Relaxed structures: Fm-3m BaO(100) on Fm-3m RbF(100)

1 cell of BaO(100) on 1 of RbF(100), with [01-1] along [011]; the film is strained by +1.3% and +1.3% in the plane and −0.6% along its normal. The learned potential PET-MAD placed the film on the substrate, for up to three pairs of terminations. DFT then relaxed up to 6 Å on each side of the interface, with the rest of the substrate held and the rest of the film rigid, and the same atoms of each slab alone.

The interface (7 Ba, 7 F, 7 O and 7 Rb atoms), relaxed in r2SCAN+rVV10:
28
Lattice="3.9514 0 0 0 3.9514 0 0 0 50.4" pbc="T T F"
Rb 0 0.001 7.17
F 1.975 1.975 7.223
F 0.001 0.005 9.945
Rb 1.985 1.984 9.975
Rb 0 0 12.77
F 1.976 1.976 12.77
F 0 0 15.564
Rb 1.976 1.976 15.564
Rb 0 0 18.358
F 1.976 1.976 18.358
F 3.939 3.943 21.146
Rb 1.964 1.966 21.165
F 1.949 1.972 24.019
Rb 3.925 3.946 23.97
Ba 1.955 1.97 26.808
O 3.946 0.016 26.871
O 1.955 1.979 29.492
Ba 3.938 3.947 29.527
O 3.937 0 32.271
Ba 1.961 1.976 32.271
Ba 3.937 0 35.013
O 1.961 1.976 35.013
O 3.937 0 37.754
Ba 1.961 1.976 37.754
Ba 3.94 0.005 40.511
O 1.95 1.979 40.567
O 3.93 3.942 43.084
Ba 1.959 1.975 43.211

The strained slab of Fm-3m BaO(100) alone (7 Ba and 7 O atoms), relaxed in r2SCAN+rVV10:
14
Lattice="3.9514 0 0 0 3.9514 0 0 0 30.24" pbc="T T F"
Ba 1.958 1.981 6.933
O 3.897 3.936 7.062
Ba 3.933 0.005 9.632
O 1.956 1.973 9.557
O 3.939 0.002 12.384
Ba 1.963 1.978 12.384
Ba 3.939 0.002 15.126
O 1.963 1.978 15.126
O 3.939 0.002 17.867
Ba 1.963 1.978 17.867
Ba 3.942 0.006 20.624
O 1.952 1.981 20.68
O 3.932 3.943 23.198
Ba 1.961 1.976 23.324
